Relaxed crystal structures

Mo3CrC4 (P-6m2), relaxed in r2SCAN:
{"group": "P-6m2", "cell": {"a": 5.724, "c": 2.775}, "sites": [["Cr", "1a", 0, 0, 0], ["Mo", "3j", 0.5, 0.5, 0], ["C", "3k", 0.1603, 0.8397, 0.5], ["C", "1f", "2/3", "1/3", 0.5]]}

Sc2Cr2C3 (C2/m), relaxed in r2SCAN:
{"group": "C2/m", "cell": {"a": 10.368, "b": 3.165, "c": 5.273, "beta": 108.32}, "sites": [["Sc", "4i", 0.386, 0, 0.6867], ["Cr", "4i", 0.1508, 0, 0.8767], ["C", "2a", 0, 0, 0], ["C", "4i", 0.2773, 0, 0.2453]]}

Hf3CrC3 (Cm), relaxed in r2SCAN:
{"group": "Cm", "cell": {"a": 10.739, "b": 3.245, "c": 5.514, "beta": 102.91}, "sites": [["Hf", "2a", 0.382, 0, 0.144], ["Hf", "2a", 0.6253, 0, 0.8938], ["Hf", "2a", 0.8652, 0, 0.653], ["Cr", "2a", 0.1495, 0, 0.3637], ["C", "2a", 0.0075, 0, 0.0243], ["C", "2a", 0.2487, 0, 0.754], ["C", "2a", 0.7518, 0, 0.2649]]}

PaCr4C4 (I4/m), relaxed in r2SCAN:
{"group": "I4/m", "cell": {"a": 7.933, "c": 3.142}, "sites": [["Pa", "2a", 0, 0, 0], ["Cr", "8h", 0.175, 0.3646, 0], ["C", "8h", 0.4036, 0.2611, 0]]}

LaCr4C4 (I4/m), relaxed in r2SCAN:
{"group": "I4/m", "cell": {"a": 7.914, "c": 3.321}, "sites": [["La", "2a", 0, 0, 0], ["Cr", "8h", 0.1783, 0.3649, 0], ["C", "8h", 0.3994, 0.2435, 0]]}

ThCr4C4 (I4/m), relaxed in r2SCAN:
{"group": "I4/m", "cell": {"a": 7.995, "c": 3.245}, "sites": [["Th", "2a", 0, 0, 0], ["Cr", "8h", 0.1782, 0.3661, 0], ["C", "8h", 0.4013, 0.2519, 0]]}
